Relaxed structures: amorphous Ge78Ti22 oxide

A learned potential made each cell by melting and quenching, and DFT then relaxed it at 0 K.

A cell of the glass, with its volume free (Ge26O66Ti7), relaxed in r2SCAN+rVV10:
99
Lattice="11.4403 0 0 0 11.4403 0 0 0 11.4403" pbc="T T T"
Ge 1.933 0.309 0.299
O 5.387 10.908 0.382
O 7.489 7.194 0.676
Ge 0.985 8.454 0.798
Ge 5.976 0.962 1.051
Ti 2.99 6.078 1.272
O 11.171 7.32 1.381
Ge 9.003 1.474 1.498
O 2.8 3.9 1.46
O 2.497 7.854 1.462
O 8.942 9.502 1.509
O 0.4 9.898 1.613
O 7.509 0.615 1.83
O 4.725 6.137 1.824
Ge 7.799 8.261 2.026
O 1.939 0.559 2.078
O 4.766 1.565 2.151
O 10.341 0.532 2.312
O 8.917 2.999 2.331
O 6.244 9.062 2.297
Ge 10.284 10.158 2.364
O 1.644 5.651 2.605
O 0.291 2.927 2.918
Ge 0.121 6.506 2.859
O 10.372 5.303 3.101
O 3.834 10.426 3.183
Ge 3.709 0.784 3.302
Ge 0.791 1.294 3.296
Ti 2.291 3.964 3.414
O 8.433 7.385 3.369
Ge 5.036 9.194 3.536
Ti 9.987 3.626 3.627
Ge 4.967 6.015 3.573
O 2.469 1.997 3.88
O 3.835 4.686 3.929
O 9.959 9.837 4.048
O 6.52 5.593 4.144
O 0.431 7.637 4.138
O 4.443 7.663 4.118
O 0.695 0.077 4.558
O 7.594 0.85 4.814
O 4.638 1.089 4.815
O 10.149 2.159 4.811
O 1.307 4.442 4.916
Ti 8.074 6.418 4.877
O 5.987 9.933 4.905
O 8.887 4.485 5.031
Ge 6.045 0.263 5.291
Ge 10.888 10.552 5.364
Ge 8.967 1.374 5.807
O 9.584 7.02 5.787
O 7.012 7.63 5.806
Ge 11.203 7.596 5.771
O 3.354 6.062 6.264
O 0.058 9.248 6.331
Ge 1.78 5.255 6.389
O 9.797 11.412 6.434
Ti 6.438 9.008 6.677
Ge 8.916 4.115 6.782
O 0.732 6.596 6.79
O 8.298 2.46 6.998
O 5.912 11.24 6.977
O 7.593 5.253 7.088
O 4.925 8.352 7.406
O 10.39 4.399 7.562
O 1.736 4.108 7.708
Ge 3.973 6.9 7.679
O 7.846 9.5 7.735
O 5.009 5.681 8.381
Ge 5.693 0.473 8.595
Ge 6.724 5.544 8.579
O 5.157 2.115 8.655
O 2.669 7.44 8.694
O 10.871 2.219 8.921
Ti 0.309 3.947 8.851
Ge 8.287 10.401 9.175
O 4.537 10.772 9.227
O 7.288 0.413 9.283
O 7.393 6.99 9.265
O 0.202 5.723 9.434
O 9.915 10.953 9.385
O 6.939 4.163 9.621
Ge 1.489 6.79 9.821
Ge 10.502 1.031 10.086
Ge 5.614 3.111 10.051
O 1.246 3.424 10.422
O 4.192 3.964 10.536
O 0.847 8.285 10.51
O 7.774 9.438 10.532
Ge 6.903 7.933 10.644
O 5.169 8.265 10.68
Ti 4.361 9.904 10.792
O 2.509 5.947 11.001
O 0.351 0.444 11.114
O 3.091 1.51 11.202
Ge 2.74 3.267 11.247
O 9.317 1.646 11.252
O 6.334 2.203 11.35
O 2.629 10.175 11.425

A cell of the glass, with its volume free (Ge26O68Ti8), relaxed in r2SCAN+rVV10:
102
Lattice="11.9319 0 0 0 11.9319 0 0 0 11.9319" pbc="T T T"
O 0.349 2.459 0.08
Ge 2.171 8.13 0.144
Ge 8.795 3.859 0.276
O 8.309 10.322 0.525
Ge 6.578 10.559 0.595
O 2.522 11.701 0.625
O 3.138 5.721 0.895
O 8.32 5.397 0.978
O 0.925 7.349 1.138
Ge 11.157 7.754 1.15
O 5.98 8.983 1.089
O 3.253 8.892 1.266
O 8.843 2.679 1.536
O 10.777 9.4 1.592
O 6.143 11.848 1.698
Ge 0.556 2.55 1.817
Ge 9.045 9.56 1.926
O 2.189 3.185 1.968
Ge 2.916 4.711 2.302
O 8.495 7.937 2.268
Ge 4.681 8.737 2.251
Ge 2.187 11.929 2.335
O 0.749 0.949 2.511
O 10.771 6.588 2.455
Ti 8.662 6.145 2.559
O 11.252 3.419 2.664
O 4.546 4.425 2.892
O 3.665 0.683 2.975
Ge 5.159 11.721 3.15
Ge 9.532 2.829 3.155
O 4.634 7.261 3.152
O 1.849 10.476 3.234
O 8.778 10.547 3.318
O 1.898 5.614 3.391
O 7.097 5.861 3.367
O 4.799 10.02 3.444
O 10.101 1.178 3.509
Ge 5.408 5.753 3.633
Ti 0.389 6.579 3.625
O 9.425 4.65 3.733
O 0.595 8.282 4.067
O 7.997 2.65 4.221
Ti 9.785 11.618 4.39
O 5.939 0.5 4.522
Ge 0.873 9.934 4.565
O 11.32 10.771 4.86
O 11.495 5.96 5.063
Ge 7.341 1.344 5.158
O 5.205 5.539 5.346
Ti 10.147 4.824 5.453
O 8.584 0.215 5.66
O 10.736 3.166 5.992
O 2.89 7.373 5.987
O 1.709 9.975 6.109
O 8.804 5.477 6.446
Ti 4.535 6.772 6.464
O 6.577 1.976 6.65
O 5.59 8.265 6.614
Ge 2.201 8.588 7.049
O 1.581 3.111 7.06
O 3.696 0.671 7.159
Ge 5.017 1.864 7.344
Ge 11.843 3.376 7.354
O 11.341 5.123 7.573
O 4.347 3.421 7.677
O 0.763 7.891 7.822
O 2.098 5.413 8.116
Ge 5.213 9.124 8.102
O 5.958 10.715 8.148
Ti 8.574 5.056 8.202
O 4.455 6.305 8.204
O 3.442 9.189 8.158
Ge 0.608 6.223 8.354
O 8.851 3.267 8.487
Ti 2.72 3.721 8.481
O 6.92 5.457 8.69
Ge 3.249 0.668 8.906
O 11.548 2.657 8.905
O 5.091 1.192 9.166
O 7.783 0.709 9.259
O 9.425 6.189 9.321
O 2.285 1.996 9.374
Ge 5.726 6.493 9.397
O 5.984 8.241 9.435
Ge 6.3 11.798 9.476
Ge 8.578 2.172 9.821
O 3.039 11.191 9.874
O 0.218 6.128 10.07
O 3.018 4.234 10.288
O 0.4 0.021 10.48
Ti 11.717 1.738 10.472
Ge 10.51 5.961 10.645
O 9.929 1.52 10.707
O 2.811 7.223 10.726
O 7.711 3.18 10.999
O 5.263 5.881 10.957
O 5.941 11.031 10.973
Ge 3.515 5.637 11.123
Ge 1.756 11.084 11.116
O 1.27 9.424 11.297
O 10.29 4.376 11.38
O 10.229 7.343 11.681

A cell of the glass, with its volume free (Ge26O66Ti7), relaxed in r2SCAN+rVV10:
99
Lattice="11.4241 0 0 0 11.4241 0 0 0 11.4241" pbc="T T T"
O 1.14 0.251 0.105
O 3.595 4.784 0.082
O 8.843 5.844 0.272
O 4.607 2.209 0.55
O 6.485 4.199 0.72
Ti 4.106 8.769 0.72
O 9.915 10.564 0.738
Ge 9.44 8.876 0.885
Ge 11.272 0.07 1.284
O 7.738 8.825 1.287
Ge 7.868 4.972 1.445
Ge 10.538 3.27 1.589
O 5.234 7.726 1.653
O 3.362 10.053 1.714
O 10.647 1.568 1.919
O 0.556 4.116 2.115
Ge 4.062 2.233 2.203
O 8.988 3.85 2.244
O 10.307 8.115 2.212
O 2.568 1.33 2.297
Ge 6.811 7.8 2.359
O 3.536 3.852 2.62
O 7.402 6.171 2.617
O 0.71 10.628 2.566
Ge 2.404 11.072 2.72
O 5.371 1.725 3.228
Ge 1.917 4.161 3.197
O 1.985 5.815 3.762
O 6.673 8.58 3.913
Ti 10.331 8.51 4.007
O 3.239 8.234 4.119
O 9.696 10.212 4.213
O 3.034 11.035 4.347
O 4.883 5.884 4.462
O 8.049 2.265 4.643
O 1.836 3.094 4.595
Ge 3.283 6.568 4.637
O 11.402 0.891 4.72
O 10.573 3.603 4.705
Ti 6.258 1.98 4.787
O 9.057 7.639 4.941
O 0.422 8.233 5.006
O 7.814 4.947 5.139
Ge 3.401 9.578 5.223
Ge 0.381 2.489 5.319
Ge 8.928 3.613 5.343
Ge 7.472 8.211 5.428
Ge 10.278 11.237 5.503
O 5.566 3.412 5.685
Ti 6.096 5.287 5.687
O 6.136 0.545 5.8
O 4.992 9.458 5.868
O 2.968 6.629 6.383
O 6.563 7.067 6.41
O 7.594 9.634 6.472
Ge 0.758 8.928 6.6
O 2.328 9.666 6.6
O 9.414 0.717 6.74
O 10.916 10.125 6.718
Ge 6.079 10.525 6.718
O 0.856 2.163 6.985
O 9.397 3.563 7.036
O 0.458 5.431 7.173
O 4.026 1.782 7.429
O 2.982 4.021 7.501
O 5.536 5.163 7.486
Ge 2.185 5.578 7.534
Ge 2.414 2.356 7.778
O 6.908 2.5 7.817
Ti 5.231 3.216 7.79
O 9.49 7.339 7.892
O 0.708 7.974 8.057
Ge 11.031 6.594 8.214
Ti 5.68 7.036 8.349
O 4.374 8.307 8.338
O 5.544 10.844 8.344
Ge 9.872 0.212 8.411
Ge 8.489 2.938 8.392
O 8.846 10.308 8.862
O 0.053 11.249 8.976
O 7.035 7.965 9.064
Ti 8.74 8.533 9.095
O 9.324 1.662 9.247
O 2.309 6.083 9.188
Ge 4.334 9.868 9.18
O 2.008 1.919 9.427
O 2.733 10.563 9.352
O 8.41 4.319 9.471
O 5.116 3.432 9.569
Ge 1.494 0.288 9.828
O 10.965 5.815 9.771
O 5.128 6.281 9.913
Ge 9.704 4.879 10.51
Ge 3.467 6.194 10.482
O 9.582 8.265 10.675
O 4.945 9.617 10.793
O 10.504 3.526 11.281
Ge 5.019 3.761 11.27
O 2.949 7.601 11.377

A cell of the glass, with its volume free (Ge26O66Ti7), relaxed in r2SCAN+rVV10:
99
Lattice="11.2767 0 0 0 11.2767 0 0 0 11.2767" pbc="T T T"
O 1.661 2.788 0.145
Ge 1.612 4.547 0.259
O 5.454 5.921 0.442
Ge 1.82 9.076 0.527
Ge 8.43 3.111 0.739
O 8.734 9.416 0.679
O 0.243 9.824 0.74
O 4.152 1.149 0.924
Ge 10.259 8.651 1.081
Ge 4.407 10.699 1.086
O 1.428 7.496 1.206
O 3.851 3.93 1.514
O 2.962 9.842 1.583
O 9.904 3.391 1.66
O 7.115 2.885 1.874
O 1.45 4.949 1.965
Ge 4.84 5.346 1.978
Ge 3.839 2.312 2.178
O 5.591 10.37 2.339
Ge 2.045 6.504 2.516
O 3.791 6.597 2.577
O 10.355 7.984 2.692
O 2.417 1.841 3.121
O 6.007 5.024 3.233
O 5.072 2.326 3.41
Ge 10.005 3.325 3.374
Ge 6.543 3.353 3.502
O 10.607 1.784 3.879
O 11.016 4.572 4.039
Ge 5.182 10.387 4.047
O 9.864 10.5 3.984
O 8.381 3.713 4.144
O 1.645 6.915 4.149
Ge 9.902 8.76 4.21
O 3.46 10.625 4.25
O 8.351 8.029 4.519
Ge 2.622 0.858 4.563
O 5.663 8.883 4.791
O 6.023 0.365 4.903
Ge 10.696 0.426 4.964
O 1.139 0.274 5.237
O 6.384 3.077 5.361
O 11.05 8.513 5.505
O 8.355 1.509 5.616
Ge 0.127 4.261 5.733
Ge 7.136 8.54 5.663
O 3.619 1.696 5.815
Ti 1.119 7.336 5.811
O 1.588 3.316 5.901
Ge 5.442 1.642 6.03
Ge 8.326 3.272 5.966
O 10.104 3.294 6.355
O 0.338 5.84 6.429
O 10.098 0.04 6.613
O 7.893 9.823 6.605
O 6.778 7.203 6.733
Ge 8.057 0.269 6.811
O 2.428 7.674 7.08
Ti 2.849 3.239 7.231
O 7.862 4.379 7.21
O 6.361 0.758 7.365
O 4.83 2.838 7.476
O 2.801 4.944 7.77
O 0.959 10.747 8.044
O 5.467 9.05 8.225
Ge 10.593 0.069 8.403
O 8.786 0.885 8.371
Ti 6.149 7.394 8.408
O 3.853 11.132 8.374
Ge 2.502 6.561 8.473
O 2.168 2.393 8.612
O 9.497 5.788 8.871
Ti 7.99 4.76 9.049
O 0.867 6.887 9.018
Ge 5.52 2.699 9.081
O 7.288 2.865 9.124
O 4.207 6.806 9.09
Ti 2.35 10.38 9.073
O 6.278 5.538 9.185
O 9.941 9.912 9.212
Ti 5.386 10.577 9.166
O 7.55 7.874 9.439
O 10.974 1.48 9.456
Ge 7.677 1.128 9.801
O 7.361 10.598 9.781
O 5.79 1.167 9.927
Ge 10.795 6.256 9.927
Ge 1.323 1.782 10.04
O 4.544 3.672 10.096
O 2.306 8.863 10.138
Ti 8.57 9.199 10.139
Ge 4.63 5.433 10.241
O 2.035 0.239 10.452
O 2.792 5.507 10.621
O 0.049 4.846 10.791
O 4.838 10.037 10.809
O 8.308 4.402 10.867
O 10.099 7.553 10.93
O 8.547 1.523 11.245

A cell of the glass, with its volume free (Ge26O68Ti8), relaxed in r2SCAN+rVV10:
102
Lattice="11.3628 0 0 0 11.3628 0 0 0 11.3628" pbc="T T T"
Ti 6.193 10.14 0.29
O 6.823 2.281 0.405
O 7.928 9.296 0.436
O 9.48 2.942 0.564
O 2.328 1.105 0.711
O 5.029 8.403 0.678
Ge 0.62 1.44 0.848
O 11.315 11.138 0.799
O 2.375 7.578 1.014
Ti 9.309 10.376 1.055
O 2.318 4.394 1.237
Ge 3.959 3.779 1.266
O 8.695 0.574 1.542
Ge 6.568 5.771 1.5
Ge 8.159 2.255 1.58
O 7.926 4.694 1.723
O 10.803 5.027 1.829
O 5.105 4.922 1.932
Ge 3.697 8.171 1.922
O 6.224 10.607 2.049
O 4.12 2.301 2.169
O 0.507 2.467 2.25
Ge 0.945 4.204 2.299
O 6.854 7.086 2.614
O 9.638 9.575 2.63
O 3.579 9.779 2.61
Ge 9.366 4.627 2.743
O 6.929 2.112 3.142
O 9.146 2.868 3.11
O 4.175 7.139 3.272
Ge 5.098 10.324 3.351
Ge 5.169 1.994 3.492
O 1.283 4.977 3.796
Ge 5.784 7.431 3.98
Ge 9.862 10.422 4.133
O 0.216 10.838 4.063
O 4.772 0.44 4.181
O 9.19 5.505 4.237
O 8.803 0.424 4.421
O 5.805 9.128 4.426
Ge 8.133 1.996 4.654
O 4.842 3.206 4.695
O 2.074 1.145 5.204
O 6.402 6.466 5.285
O 9.473 9.273 5.403
Ti 1.366 5.345 5.585
Ge 0.958 11.206 5.617
O 1.454 7.192 5.746
O 6.77 1.627 5.815
O 8.911 3.109 5.781
Ge 9.446 4.763 5.829
O 2.555 3.975 5.874
O 11.155 4.723 6.122
Ge 5.548 2.787 6.267
O 1.951 9.916 6.301
Ge 2.463 2.354 6.407
O 10.854 11.35 6.62
O 4.2 6.684 6.821
O 6.247 4.251 6.892
Ge 5.795 5.945 6.853
Ge 1.343 8.409 6.989
Ge 9.974 9.857 6.99
O 8.773 5.727 7.107
O 4.098 2.22 7.186
O 1.138 1.955 7.496
O 11.086 8.649 7.637
O 1.762 5.544 7.77
O 8.628 10.04 8.061
Ge 3.318 6.348 8.304
O 6.464 6.527 8.394
O 2.288 7.951 8.442
O 4.175 4.764 8.65
Ti 8.232 6.071 8.813
O 10.829 4.204 9.031
O 5.802 2.2 9.091
Ge 1.291 1.617 9.216
Ge 1.075 4.738 9.176
O 0.578 11.321 9.199
Ti 4.149 3.074 9.285
O 8.612 2.003 9.43
O 2.119 3.335 9.422
O 3.038 1.111 9.474
O 8.775 7.654 9.505
Ti 8.272 9.378 9.726
O 8.421 4.695 9.935
O 3.911 7.058 9.933
O 6.282 8.921 9.89
Ge 7.044 1.583 10.137
Ti 9.605 3.302 10.161
O 1.413 5.984 10.355
O 7.202 11.206 10.366
Ge 5.51 7.486 10.492
Ge 0.296 10.225 10.533
O 9.819 10.17 10.513
O 0.174 2.152 10.611
Ti 1.904 7.711 10.59
O 0.283 8.447 10.569
O 2.201 9.936 10.792
Ge 3.122 0.061 10.915
O 4.358 3.405 11.007
O 6.507 6.216 11.162
O 4.761 11.184 11.229

A cell of the glass, with its volume free (Ge26O66Ti7), relaxed in r2SCAN+rVV10:
99
Lattice="11.4486 0 0 0 11.4486 0 0 0 11.4486" pbc="T T T"
Ge 0.969 2.802 0.127
O 8.211 2.95 0.057
O 9.728 5.442 0.136
O 7.886 8.609 0.121
Ge 3.392 1.023 0.222
O 1.252 7.092 0.255
O 7.278 0.368 0.508
Ge 6.925 10.083 0.558
Ge 9.499 8.532 0.873
O 10.127 1.035 0.971
Ge 8.45 1.544 1.065
Ge 1.603 5.587 1.068
O 3.469 10.998 1.137
O 3.924 2.405 1.193
O 9.37 10.125 1.516
O 0.727 10.412 1.734
Ge 10.014 5.681 1.848
O 1.067 2.653 1.886
O 3.163 5.666 1.888
O 2.856 8.455 2.041
O 6.243 9.76 2.143
Ge 10.67 11.206 2.092
O 0.24 5.291 2.177
O 9.754 7.4 2.154
Ti 2.436 10.18 2.418
Ge 4.739 2.478 2.731
O 5.929 3.775 2.717
O 8.772 4.859 2.716
O 8.222 2.07 2.751
Ge 3.369 7.063 2.931
O 5.598 1.014 3.074
Ge 7.628 3.648 3.237
O 2.297 0.451 3.445
O 11.078 1.059 3.376
Ge 5.533 10.749 3.409
Ti 1.304 2.029 3.529
O 4.89 7.423 3.74
O 10.163 10.391 3.83
O 3.961 10.177 3.914
O 3.529 2.799 4.043
O 2.266 6.63 4.247
O 1.649 9.508 4.378
O 11.214 7.595 4.549
O 0.75 3.3 4.71
Ge 10.138 8.897 4.845
O 6.639 10.657 4.764
O 7.577 4.075 4.936
Ge 10.879 0.199 4.988
O 8.501 8.405 5.035
Ge 1.48 7.909 5.129
Ti 2.557 11.029 5.261
O 1.057 0.752 5.506
Ge 4.801 7.3 5.505
O 4.899 5.554 5.679
Ge 3.909 2.394 5.791
Ge 7.241 9.4 5.776
O 3.891 0.654 5.886
O 9.761 1.187 5.875
Ge 6.257 4.486 6.011
O 10.848 10.075 6.064
O 3.354 8.033 6.234
O 5.477 2.94 6.292
O 6.099 8.182 6.292
Ge 1.028 3.517 6.414
O 1.098 5.235 6.676
O 2.653 3.003 6.827
O 9.787 6.162 6.822
O 0.91 7.83 6.86
O 1.914 10.199 6.938
O 8.095 10.227 7.047
O 6.978 5.304 7.352
Ge 11.441 6.36 7.371
Ge 10.303 1.489 7.534
O 11.234 2.967 7.539
Ge 0.243 10.05 7.755
Ge 8.503 5.81 7.996
Ti 2.819 8.756 8.022
O 10.335 8.936 8.239
O 11.244 0.217 8.276
O 6.169 0.274 8.447
O 8.744 1.467 8.36
Ge 7.861 11.39 8.353
O 4.14 9.789 8.596
O 8.188 7.251 8.926
O 9.003 4.447 8.953
O 11.446 6.405 9.116
O 1.246 9.373 9.141
O 2.592 7.359 9.173
Ti 9.11 8.714 9.484
Ge 5.082 10.912 9.552
O 8.388 10.394 9.69
Ti 0.987 7.645 10.015
O 4.302 0.871 10.203
Ti 9.443 3.945 10.613
O 10.942 2.955 10.675
O 10.44 8.397 10.836
O 5.693 9.86 10.789
O 1.811 1.399 11.009
O 1.77 4.343 11.306
